Relaxed structures: amorphous Si74Ba20Zr6 oxynitride with 63% N

A learned potential made each cell by melting and quenching, and DFT then relaxed it at 0 K.

A cell of the glass, with its volume free (Ba9N36O21Si31Zr2), relaxed in r2SCAN+rVV10:
99
Lattice="11.0475 0 0 0 11.0475 0 0 0 11.0475" pbc="T T T"
O 0.11 10.106 0.024
Si 10.141 6.7 0.196
Si 9.449 9.552 0.179
O 2.928 5.592 0.419
Si 0.431 2.879 0.457
Si 1.43 4.984 0.749
Si 1.142 0.049 0.842
N 9.957 2.313 0.948
N 4.523 7.567 0.867
N 9.42 8.033 0.878
O 2.742 10.559 1.094
N 0.452 6.322 1.246
O 6.382 9.743 1.301
N 8.757 10.86 1.269
Ba 3.742 2.527 1.522
Ba 7.55 3.689 1.618
N 1.345 3.612 1.691
Si 3.905 6.161 1.697
Si 5.546 8.438 1.887
Si 9.843 0.977 2.003
N 4.986 4.916 2.061
N 0.362 0.303 2.341
Si 7.209 10.877 2.255
N 6.348 1.335 2.43
N 1.513 8.793 2.416
Si 2.991 9.696 2.551
Si 1.104 7.115 2.682
N 2.689 6.457 2.919
O 6.381 7.58 2.925
O 4.473 9.257 2.874
Si 0.893 10.125 3.442
O 9.377 1.423 3.541
Ba 8.739 7.893 3.538
Si 5.356 4.645 3.706
Ba 10.783 4.017 3.769
N 7.643 10.4 3.867
N 2.503 10.598 3.907
N 0.118 6.747 4.009
Si 5.865 1.673 4.08
N 6.995 4.446 4.08
N 4.715 3.017 4.177
Si 2.765 5.804 4.537
N 2.088 4.255 4.577
N 11.021 9.348 4.567
O 4.957 0.427 4.684
Si 8.407 0.622 4.694
N 4.503 5.713 4.786
Si 3.414 0.244 5.238
N 7.309 1.913 5.193
Si 3.286 3.261 5.231
Ba 5.58 8.599 5.237
Si 0.536 7.712 5.351
N 2.637 1.721 5.552
Si 7.298 3.685 5.579
N 2.109 6.996 5.766
O 9.416 0.009 5.938
Si 10.688 9.964 6.113
N 8.641 4.786 6.166
O 10.366 2.85 6.317
O 6.36 6.348 6.303
Si 5.006 5.301 6.433
O 8.378 7.717 6.491
N 3.715 10.307 6.631
N 3.675 4.148 6.691
N 0.997 10.746 6.734
Zr 0.975 1.801 6.774
N 10.852 8.358 6.804
Si 7.857 6.217 6.85
N 6.22 3.97 6.985
Si 9.817 4.113 7.159
O 4.32 6.645 7.376
Si 2.685 6.865 7.389
Si 2.314 10.008 7.505
O 11.022 5.104 7.571
O 2.423 8.407 8.063
Si 3.172 3.944 8.289
N 2.177 2.549 8.373
Zr 9.488 7.991 8.374
Si 5.976 3.321 8.579
N 2.282 5.635 8.575
N 8.099 6.259 8.56
O 0.108 1.191 8.656
O 6.434 1.772 8.725
O 9.253 3.743 8.685
Ba 5.124 10.872 8.872
O 2.396 10.846 9.038
Si 0.641 5.403 9.065
Si 1.573 1.294 9.334
N 4.523 3.797 9.303
Si 8.419 4.921 9.514
Ba 8.85 1.18 9.561
N 10.851 6.823 9.644
N 8.958 9.54 9.568
O 7.039 4.077 9.822
Ba 5.377 6.228 9.837
N 0.651 4.267 10.379
Ba 2.029 8.203 10.636
N 1.437 1.487 11.006
O 9.019 5.395 10.992

A cell of the glass, with its volume free (Ba8N36O22Si31Zr3), relaxed in r2SCAN+rVV10:
100
Lattice="11.0292 0 0 0 11.0292 0 0 0 11.0292" pbc="T T T"
N 3.691 7.262 0.068
N 0.624 2.699 0.213
Ba 10.401 0.373 0.311
Si 0.281 4.318 0.359
N 7.649 3.747 0.496
O 7.885 1.218 0.603
Si 2.495 6.481 0.896
Ba 7.556 9.067 1.083
O 4.806 9.365 1.08
O 8.663 6.147 1.15
Ba 5.781 5.705 1.467
N 1.179 7.324 1.641
Si 1.407 9.033 1.561
Ba 2.971 2.493 1.723
N 10.943 4.92 1.947
O 3.151 5.569 2.111
O 0.122 9.792 2.194
Zr 8.05 2.495 2.324
Si 9.371 5.449 2.457
O 4.557 0.383 2.566
O 9.921 1.975 2.578
Si 4.237 9.776 2.59
N 2.616 9.493 2.652
O 7.341 0.387 2.913
Si 0.578 6.283 2.866
N 5.932 2.63 2.955
O 6.866 7.528 3.073
O 8.341 4.451 3.168
Si 5.886 0.946 3.326
O 10.062 6.614 3.462
N 1.524 1.494 3.552
Si 3.313 5.622 3.785
Si 10.911 1.794 3.902
N 3.675 3.988 3.975
O 4.627 6.577 3.996
N 5.073 9.302 4.031
Zr 1.355 10.555 4.01
Si 5.177 3.44 4.191
N 1.698 6.178 4.213
Si 5.827 7.743 4.314
O 10.488 0.266 4.481
N 5.673 0.738 5.025
N 10.7 2.984 5.071
Ba 8.39 10.123 5.149
O 8.171 2.067 5.215
Si 4.716 10.336 5.425
N 0.941 8.884 5.494
N 5.967 3.368 5.643
N 3.024 10.591 5.614
Si 1.425 7.126 5.653
N 6.585 7.735 5.819
Si 6.698 1.82 5.927
Ba 8.739 6.035 5.936
Si 9.509 2.66 6.155
Ba 2.076 2.822 6.174
N 2.984 7.6 6.339
Si 2.419 9.256 6.511
N 3.858 4.956 6.626
N 0.219 6.855 6.818
Si 5.11 3.949 6.999
Si 0.072 8.598 7.002
N 5.193 9.815 6.972
O 9.669 1.267 7.136
N 9.181 3.883 7.285
Si 5.986 8.309 7.308
N 6.986 1.075 7.415
Si 3.676 6.429 7.39
N 9.551 8.992 7.38
N 4.567 2.43 7.766
O 6.33 4.637 7.878
N 1.485 9.346 7.992
Si 8.457 1.105 8.191
N 5.109 7.059 8.172
Zr 5.103 0.438 8.362
O 7.108 8.809 8.45
O 0.344 3.078 8.623
O 2.57 6.023 8.612
Si 9.841 3.662 8.78
Si 8.663 9.222 8.77
Si 5.915 5.764 9.035
O 8.584 10.857 9.164
N 1.448 0.717 9.441
O 8.615 2.345 9.37
Si 4.567 3.027 9.42
Si 2.105 10.244 9.407
Ba 0.271 7.194 9.614
N 3.879 10.071 9.557
N 2.848 3.167 9.685
Si 1.35 2.318 9.75
N 4.68 4.751 9.846
Si 2.934 4.908 9.757
N 7.213 6.118 10.009
N 5.739 1.963 10.084
N 9.915 4.728 10.177
O 9.232 8.682 10.183
Si 7.302 2.35 10.622
Si 8.325 5.192 10.823
Si 3.68 8.933 10.865
N 1.728 5.267 10.953
N 1.9 9.372 10.967

A cell of the glass, with its volume free (Ba8N36O20Si30Zr3), relaxed in r2SCAN+rVV10:
97
Lattice="11.1011 0 0 0 11.1011 0 0 0 11.1011" pbc="T T T"
Si 3.714 7.976 0.017
N 10.699 6.892 0.056
Si 10.185 8.587 0.132
Si 4.873 11.094 0.188
N 8.473 8.464 0.312
N 2.164 7.786 0.583
N 6.522 10.885 0.673
N 3.911 1.196 0.834
O 9.51 4.447 0.847
N 1.759 2.71 0.922
O 4.801 7.161 0.882
Ba 10.696 0.995 1.093
Si 1.904 4.416 1.334
Si 10.33 5.739 1.307
O 7.02 6.096 1.295
N 10.879 9.401 1.475
Si 8.033 7.421 1.59
O 0.605 5.222 2.04
Zr 1.632 9.117 2.08
Si 5.84 7.045 2.151
Ba 7.617 3.482 2.341
O 9.382 6.719 2.299
Zr 2.993 1.85 2.537
N 3.119 4.271 2.54
N 6.971 8.253 2.587
O 8.905 1.049 2.906
N 2.229 10.973 2.853
O 5.08 2.098 3
N 5.067 6.43 3.45
Ba 6.407 10.78 3.507
Si 3.869 5.248 3.71
Ba 9.728 8.969 4.05
N 1.387 8.722 4.214
Si 9.778 1.224 4.301
N 11.066 0.127 4.416
Si 1.503 10.537 4.399
Si 4.738 2.599 4.502
N 9.986 2.866 4.676
N 2.881 6.183 4.723
N 3.13 2.094 4.79
N 4.918 4.237 4.822
Si 1.878 7.394 5.201
O 8.544 0.488 5.324
O 5.896 1.769 5.329
O 7.62 4.176 5.286
Zr 4.85 7.307 5.411
O 5.732 9.004 5.395
O 0.461 6.608 5.62
N 2.652 10.633 5.732
Si 9.108 3.654 5.849
Ba 1.432 4.027 5.965
Si 6.174 4.653 5.98
Si 2.891 1.168 6.177
N 6.082 6.21 6.607
Si 10.364 6.432 6.701
N 2.846 7.889 6.7
N 9.764 4.941 6.752
Si 8.472 0.933 6.881
Si 5.774 1.915 6.947
O 1.523 1.502 7.053
O 8.867 2.496 7.083
Si 2.641 9.586 7.09
N 4.183 1.495 7.298
O 6.068 3.508 7.265
Ba 7.49 8.709 7.268
N 10.022 7.832 7.447
O 6.933 0.875 7.457
O 9.294 10.854 7.629
O 1.1 9.618 7.671
N 3.072 5.309 8.164
N 3.893 10.065 8.185
Si 2.794 6.946 8.264
Si 0.152 8.509 8.437
Si 3.992 0.621 8.747
Si 1.135 1.747 8.687
N 1.1 3.431 8.795
N 1.239 7.273 8.999
Si 9.815 10.934 9.222
N 10.782 1.178 9.351
Ba 9.651 3.764 9.436
Si 2.357 4.359 9.375
Ba 5.537 5.265 9.417
N 3.968 7.584 9.406
Si 4.765 9.134 9.351
N 2.525 1.091 9.548
N 6.421 8.931 9.546
N 10.481 9.38 9.705
N 5.369 0.74 9.754
O 3.609 3.437 10.098
N 8.338 11.017 10.112
Si 6.997 0.992 10.484
Si 1.229 6.772 10.67
Si 7.394 9.65 10.745
O 7.423 2.505 10.756
Si 2.938 2.112 10.878
N 1.917 5.221 10.851
N 4.128 9.617 10.957

A cell of the glass, with its volume free (Ba8N36O22Si32Zr2), relaxed in r2SCAN+rVV10:
100
Lattice="11.1491 0 0 0 11.1491 0 0 0 11.1491" pbc="T T T"
Si 10.885 10.81 0.016
Si 1.992 1.579 0.206
Si 0.895 4.212 0.273
N 3.524 6.941 0.33
N 1.384 0.044 0.372
Ba 6.717 2.007 0.359
O 0.709 2.586 0.422
O 9.867 1.008 0.475
Si 10.272 6.337 0.545
O 1.611 8.657 0.878
Si 3.593 3.799 1.115
N 3.36 2.063 1.186
Ba 7.454 8.651 1.21
N 7.686 4.869 1.349
N 10.83 4.853 1.326
Si 6.118 5.463 1.399
N 2.097 4.5 1.544
N 10.381 9.999 1.477
N 9.809 7.282 1.848
N 5.038 4.177 1.881
Si 3.988 7.521 1.927
Si 9.592 0.38 1.975
Zr 1.865 10.122 2.136
N 3.833 9.254 2.26
N 5.545 6.802 2.36
Si 10.455 8.621 2.499
N 8.107 0.505 2.694
Si 0.839 4.666 2.736
Si 3.713 1.493 2.791
N 5.161 0.533 2.863
N 10.599 0.823 3.221
O 0.868 8.532 3.236
N 2.251 0.806 3.341
N 3.224 6.744 3.271
Si 4.954 10.012 3.36
Si 6.735 1.121 3.502
Si 5.374 3.688 3.545
N 6.457 9.309 3.547
N 6.766 2.79 3.592
Si 0.794 1.607 3.741
Ba 8.748 5.126 3.665
O 0.783 5.971 3.745
O 3.992 2.752 3.82
O 9.587 9.177 3.765
N 0.57 3.362 3.928
Si 4.821 6.376 3.993
Si 1.75 7.282 3.976
N 5.413 4.952 4.623
Zr 9.183 0.477 4.795
Si 6.652 8.411 4.949
N 7.039 0.576 5.119
N 4.323 10.191 5.055
N 8.009 7.458 5.247
N 5.118 7.556 5.216
O 2.342 8.118 5.248
Si 9.439 8.404 5.251
O 0.5 1.403 5.421
O 9.438 2.573 5.625
Si 11.055 2.987 5.664
O 10.695 7.562 5.723
Si 3.848 8.625 5.691
Si 5.757 10.843 5.915
N 9.326 9.96 6.106
Ba 2.916 1.672 6.201
N 6.582 9.448 6.486
Ba 6.81 2.798 6.686
N 5.265 0.75 7.088
N 0.468 3.601 7.1
Si 8.047 10.002 7.175
N 3.731 8.462 7.388
N 1.743 6.109 7.748
Ba 6.482 7.134 7.862
O 8.178 0.24 8.132
O 3.014 3.682 8.098
Si 1.516 4.504 8.096
Si 2.921 7.136 8.204
Ba 10.754 7.76 8.319
O 2.994 11.067 8.265
Si 4.659 0.486 8.618
O 8.254 9.028 8.55
Si 3.406 9.535 8.704
O 4.227 6.332 8.89
Ba 10.113 2.453 9.242
N 4.943 1.943 9.397
N 2.369 8.336 9.407
O 4.84 10.115 9.368
Si 3.64 2.974 9.469
Si 8.648 10.415 9.493
O 0.903 4.337 9.742
N 10.326 10.397 9.657
O 2.36 2 9.837
O 7.884 3.818 9.849
Si 4.442 5.859 10.447
N 9.138 6.228 10.424
N 3.802 4.257 10.606
O 7.653 10.671 10.698
Si 7.871 5.164 10.805
N 6.1 5.943 10.829
O 0.614 6.734 10.836
Si 2.006 7.615 10.929

A cell of the glass, with its volume free (Ba9N36O21Si31Zr2), relaxed in r2SCAN+rVV10:
99
Lattice="11.0697 0 0 0 11.0697 0 0 0 11.0697" pbc="T T T"
N 1.306 9.26 0.015
O 1.432 5.313 0.093
Si 10.678 9.129 0.187
O 7.755 8.171 0.349
O 1.559 0.734 0.377
N 10.026 1.697 0.478
Si 0.776 2.173 0.463
O 6.483 5.107 0.536
N 10.205 7.488 0.461
N 5.214 9.556 0.907
Si 2.661 4.608 0.979
N 7.774 10.617 1.038
N 3.565 7.215 1.071
N 1.923 3.05 1.348
Si 1.356 10.464 1.318
Si 9.28 0.334 1.388
Si 8.78 7.547 1.47
N 10.628 10.216 1.607
Si 4.623 8.194 1.868
Si 6.557 9.682 2.007
Ba 4.35 1.205 2.111
Ba 8.441 3.608 2.061
N 8.316 6.197 2.39
N 6.255 7.998 2.519
Ba 1.419 7.286 2.612
N 2.863 4.829 2.728
N 2.065 10.441 2.781
N 9.162 8.433 2.936
Si 1.696 3.479 3.026
N 9.048 0.39 3.174
O 5.566 5.505 3.217
O 3.837 8.554 3.234
N 0.085 3.763 3.31
Si 6.782 6.574 3.252
Si 9.959 9.904 3.283
N 6.25 10.621 3.352
N 6.828 2.29 3.486
Si 7.399 0.757 3.848
O 2.324 2.261 3.896
Si 9.162 6.922 3.853
Si 4.094 5.265 3.975
N 10.597 6.351 4.442
Si 1.539 10.078 4.37
N 10.973 9.771 4.538
Si 10.648 4.642 4.656
O 4.244 3.881 4.824
O 9.03 4.157 4.816
N 7.704 6.611 4.79
N 4.344 0.877 4.94
Si 3.887 8.232 4.853
N 3.729 6.54 5.034
Si 5.515 10.656 5.003
O 2.31 8.802 5.112
Si 2.818 1.496 5.284
Zr 5.785 2.546 5.336
O 1.731 0.268 5.412
N 6.984 0.499 5.548
Ba 10.361 1.353 5.536
N 5.097 9.142 5.622
Si 8.014 5.123 5.741
O 6.628 4.349 5.863
N 0.362 4.248 6.096
N 2.476 2.361 6.697
Ba 0.796 6.982 6.822
Si 1.566 3.681 7.022
Ba 7.353 8.377 7.024
O 9.276 10.143 7.049
N 8.673 5.481 7.206
Ba 4.52 5.067 7.301
O 5.43 2.351 7.373
Ba 7.316 1.085 8.221
N 2.017 4.571 8.363
O 1.415 9.43 8.388
Zr 10.517 10.074 8.451
O 10.153 1.127 8.669
Si 9.021 4.948 8.711
O 10.197 7.998 8.794
Ba 3.574 1.374 8.913
O 8.91 3.338 9.29
O 6.072 4.765 9.337
N 10.593 5.45 9.332
N 6.708 9.796 9.511
O 2.683 7.299 9.554
Si 2.382 8.967 9.649
N 3.828 9.78 9.616
Si 0.974 4.648 9.687
Si 10.08 2.274 9.806
N 8.29 6.165 9.79
Si 9.863 6.873 9.922
N 5.408 7.292 10.023
N 0.538 2.984 10.056
Si 6.67 6.106 10.233
Si 5.265 9.178 10.23
N 9.546 9.989 10.296
Si 3.847 6.672 10.607
Si 5.417 4.108 10.748
Si 7.906 9.675 10.658
O 5.373 2.539 10.931
N 3.887 4.878 10.857

A cell of the glass, with its volume free (Ba9N38O22Si32Zr3), relaxed in r2SCAN+rVV10:
104
Lattice="11.3407 0 0 0 11.3407 0 0 0 11.3407" pbc="T T T"
O 7.632 2.53 0.12
Si 4.703 0.125 0.236
Si 5.497 9.067 0.223
O 10.483 3.23 0.465
N 2.03 3.48 0.458
Si 2.252 5.205 0.481
Ba 1.496 10.302 0.573
N 3.518 1.207 0.845
Si 0.551 2.597 0.775
Ba 9.497 5.956 0.884
N 6.685 4.998 1.069
N 5.922 10.567 1.102
N 5.361 7.68 1.183
N 0.899 5.821 1.251
N 3.715 5.293 1.367
Si 5.356 5.899 1.43
N 0.065 8.474 2.047
Si 1.087 7.193 2.092
Ba 8.886 2.116 2.205
N 0.807 1.911 2.281
Zr 2.808 2.602 2.638
Si 5.396 7.875 2.947
Si 3.37 5.756 3.033
N 2.432 7.205 3.093
N 5.06 6.217 3.245
O 9.043 6.662 3.171
Zr 6.097 10.435 3.161
N 6.927 8.533 3.423
Si 11.258 9.307 3.51
N 4.357 9.128 3.581
N 10.899 11.005 3.606
Si 0.634 1.016 3.751
N 2.578 4.469 3.799
N 2.393 0.971 4.007
N 9.061 3.899 3.967
Si 8.369 7.811 4.047
N 8.028 11.239 4.067
O 1.427 9.312 4.213
N 5.523 0.754 4.267
Si 2.849 8.457 4.251
N 9.735 8.92 4.325
O 4.082 2.726 4.567
Si 9.503 10.596 4.691
Ba 6.712 4.748 4.815
Si 3.919 1.099 4.879
N 11.016 1.931 4.86
Si 7.054 0.768 5.147
Si 9.495 2.879 5.155
Ba 10.486 6.048 5.34
Si 3.134 3.926 5.356
O 7.934 7.131 5.475
N 3.149 7.811 5.738
N 7.923 2.106 5.819
O 4.244 4.781 6.108
Si 0.402 2.585 6.258
N 1.972 3.15 6.367
Ba 5.732 8.418 6.385
N 9.664 10.728 6.43
O 6.561 11.148 6.437
N 3.897 0.692 6.526
O 10.373 3.586 6.473
Si 2.493 8.069 7.238
O 1.248 9.179 7.248
Si 5.356 0.407 7.375
N 0.313 1.438 7.54
Si 7.633 2.327 7.536
O 7.418 3.99 7.629
O 10.187 7.981 7.617
Si 10.204 0.538 7.71
Si 9.575 9.499 7.663
Zr 2.391 1.269 7.869
O 1.768 6.716 7.947
O 9.194 5.701 7.993
N 6.043 1.804 8.081
O 8.002 9.249 8.229
N 8.932 1.536 8.306
N 3.74 8.399 8.355
Ba 4.205 5.519 8.51
O 5.035 10.657 8.506
Si 7.707 5.289 8.593
N 6.727 6.671 8.558
N 10.581 10.471 8.748
Si 9.993 6.871 8.845
Si 0.9 9.741 8.766
N 2.248 10.848 9.009
Ba 10.574 3.555 9.244
Si 3.704 9.846 9.157
Si 7.467 8.004 9.26
N 3.409 2.255 9.417
Si 5.175 2.337 9.524
Si 1.248 6.927 9.551
N 11.158 6.073 9.663
O 8.919 7.567 9.92
N 1.063 8.554 9.959
N 5.577 3.82 10.085
O 8.105 4.701 10.086
Ba 7.936 0.137 10.312
O 2.399 5.981 10.376
O 6.648 8.853 10.39
O 5.529 1.023 10.497
O 1.056 1.503 10.887
Si 2.683 2.087 10.949
N 4.125 9.923 10.868
Si 6.909 3.947 11.1
